Relaxed surfaces of Pd3Sn (Pm-3m)

Miller indices refer to the conventional cell with roughly a = 4.0 Å. A slab's termination, or an adsorbate's site, needn't be the most stable one. Unless it was free, the lattice is the bulk crystal's, which may come from another functional.

A (111) slab (21 Pd and 7 Sn atoms), relaxed in r2SCAN:
28
Lattice="5.6591 0 0 2.8295 4.9009 0 0 0 28.1418" pbc="T T F"
Pd 1.413 0.816 7.186
Pd 4.246 0.816 7.186
Pd 2.83 3.269 7.186
Sn 5.659 3.267 7.17
Sn 2.83 1.634 9.44
Pd 5.659 1.631 9.462
Pd 4.242 4.085 9.462
Pd 7.076 4.085 9.462
Sn 0 0 11.781
Pd 2.83 0.001 11.756
Pd 1.416 2.45 11.756
Pd 4.243 2.45 11.756
Pd 1.415 0.817 14.071
Pd 4.244 0.817 14.071
Pd 2.83 3.267 14.071
Sn 5.659 3.267 14.071
Sn 2.83 1.634 16.361
Pd 5.659 1.632 16.386
Pd 4.243 4.085 16.386
Pd 7.075 4.085 16.386
Sn 0 0 18.702
Pd 2.83 0.003 18.68
Pd 1.417 2.449 18.68
Pd 4.242 2.449 18.68
Pd 1.416 0.818 20.956
Pd 4.243 0.818 20.956
Pd 2.83 3.266 20.956
Sn 5.659 3.267 20.972

A (221) slab (48 Pd and 16 Sn atoms), relaxed in r2SCAN:
64
Lattice="5.6591 0 0 0 16.9772 0 0 0 24.9509" pbc="T T F"
Pd 1.42 1.294 7.305
Pd 4.239 1.294 7.305
Sn 0 7.421 7.928
Pd 2.83 7.497 7.878
Pd 0 15.989 7.911
Sn 2.83 15.988 7.88
Pd 1.414 5.163 8.523
Pd 4.245 5.163 8.523
Pd 1.417 13.687 8.544
Pd 4.242 13.687 8.544
Pd 0 2.842 9.13
Sn 2.83 2.839 9.061
Sn 0 11.386 9.135
Pd 2.83 11.352 9.188
Pd 1.396 9.006 9.701
Pd 4.263 9.006 9.701
Pd 1.409 0.471 9.877
Pd 4.25 0.471 9.877
Pd 0 6.594 10.515
Sn 2.83 6.62 10.452
Sn 0 15.095 10.513
Pd 2.83 15.097 10.523
Pd 1.42 4.238 11.143
Pd 4.239 4.238 11.143
Pd 1.413 12.765 11.182
Pd 4.246 12.765 11.182
Pd 0 10.369 11.743
Sn 2.83 10.372 11.748
Sn 0 1.924 11.79
Pd 2.83 1.888 11.817
Pd 1.419 8.027 12.432
Pd 4.24 8.027 12.432
Pd 1.419 16.496 12.519
Pd 4.24 16.496 12.519
Pd 2.83 5.657 13.134
Sn 0 5.621 13.161
Pd 0 14.154 13.208
Sn 2.83 14.151 13.203
Pd 1.42 3.307 13.808
Pd 4.239 3.307 13.808
Pd 1.413 11.757 13.769
Pd 4.246 11.757 13.769
Pd 0 0.951 14.436
Sn 0 9.428 14.438
Pd 2.83 9.426 14.427
Sn 2.83 0.925 14.498
Pd 1.409 7.074 15.074
Pd 4.25 7.074 15.074
Pd 1.396 15.516 15.25
Pd 4.263 15.516 15.25
Pd 0 4.703 15.821
Sn 0 13.137 15.816
Pd 2.83 13.171 15.762
Sn 2.83 4.707 15.889
Pd 1.414 2.382 16.428
Pd 4.245 2.382 16.428
Pd 1.417 10.836 16.406
Pd 4.242 10.836 16.406
Sn 0 0.124 17.023
Pd 0 8.534 17.04
Pd 2.83 0.049 17.073
Sn 2.83 8.535 17.071
Pd 1.42 6.252 17.645
Pd 4.239 6.252 17.645

A (211) slab (42 Pd and 14 Sn atoms), relaxed in r2SCAN:
56
Lattice="5.6591 0 0 0 13.8618 0 0 0 25.7154" pbc="T T F"
Pd 1.4 0.117 7.355
Pd 4.259 0.117 7.355
Sn 0 2.343 7.996
Pd 2.83 2.406 8.007
Pd 2.83 9.164 8.125
Sn 0 9.393 8.069
Pd 1.395 4.631 8.825
Pd 4.265 4.631 8.825
Pd 1.426 11.55 8.765
Pd 4.233 11.55 8.765
Pd 0 7.035 9.45
Sn 2.83 6.849 9.531
Sn 2.83 13.855 9.623
Pd 0 13.786 9.685
Pd 1.411 2.283 10.412
Pd 4.248 2.283 10.412
Pd 1.416 9.258 10.449
Pd 4.243 9.258 10.449
Sn 0 4.627 11.2
Pd 2.83 4.589 11.218
Sn 0 11.538 11.231
Pd 2.83 11.554 11.268
Pd 1.408 6.92 11.97
Pd 4.251 6.92 11.97
Pd 1.415 13.851 12.083
Pd 4.244 13.851 12.083
Pd 0 2.31 12.858
Sn 2.83 2.31 12.858
Pd 0 9.241 12.858
Sn 2.83 9.241 12.858
Pd 1.415 4.631 13.632
Pd 4.244 4.631 13.632
Pd 1.408 11.562 13.746
Pd 4.251 11.562 13.746
Pd 2.83 6.929 14.448
Pd 2.83 0.031 14.498
Sn 0 6.945 14.485
Sn 0 13.856 14.515
Pd 1.411 2.338 15.303
Pd 4.248 2.338 15.303
Pd 1.416 9.224 15.267
Pd 4.243 9.224 15.267
Pd 0 4.696 16.03
Sn 2.83 4.628 16.092
Sn 2.83 11.634 16.184
Pd 0 11.448 16.266
Pd 1.395 13.851 16.89
Pd 4.265 13.851 16.89
Pd 1.426 6.933 16.95
Pd 4.233 6.933 16.95
Sn 0 9.089 17.646
Pd 2.83 9.318 17.59
Pd 2.83 2.214 17.709
Sn 0 2.277 17.72
Pd 1.4 4.504 18.36
Pd 4.259 4.504 18.36

A (110) slab (36 Pd and 12 Sn atoms), relaxed in r2SCAN:
48
Lattice="5.6591 0 0 0 8.0031 0 0 0 31.2572" pbc="T T F"
Pd 0 0 7.241
Sn 2.83 0 7.338
Pd 1.417 1.966 8.606
Pd 4.243 1.966 8.606
Pd 1.417 6.037 8.606
Pd 4.243 6.037 8.606
Sn 0 4.002 9.875
Pd 2.83 4.002 9.881
Sn 0 0 9.99
Pd 2.83 0 10.096
Pd 1.415 2.044 11.387
Pd 4.244 2.044 11.387
Pd 1.415 5.959 11.387
Pd 4.244 5.959 11.387
Pd 0 0 12.759
Pd 0 4.002 12.813
Sn 2.83 4.002 12.779
Sn 2.83 0 12.857
Pd 1.413 1.995 14.213
Pd 4.246 1.995 14.213
Pd 1.413 6.008 14.213
Pd 4.246 6.008 14.213
Sn 0 0 15.615
Sn 0 4.002 15.642
Pd 2.83 4.002 15.594
Pd 2.83 0 15.664
Pd 1.413 2.007 17.045
Pd 4.246 2.007 17.045
Pd 1.413 5.997 17.045
Pd 4.246 5.997 17.045
Pd 0 0 18.444
Sn 2.83 4.002 18.4
Sn 2.83 0 18.479
Pd 0 4.002 18.498
Pd 1.415 1.957 19.87
Pd 4.244 1.957 19.87
Pd 1.415 6.046 19.87
Pd 4.244 6.046 19.87
Pd 2.83 4.002 21.161
Sn 0 4.002 21.267
Sn 0 0 21.382
Pd 2.83 0 21.377
Pd 1.417 2.035 22.651
Pd 4.243 2.035 22.651
Pd 1.417 5.968 22.651
Pd 4.243 5.968 22.651
Sn 2.83 4.002 23.919
Pd 0 4.002 24.016
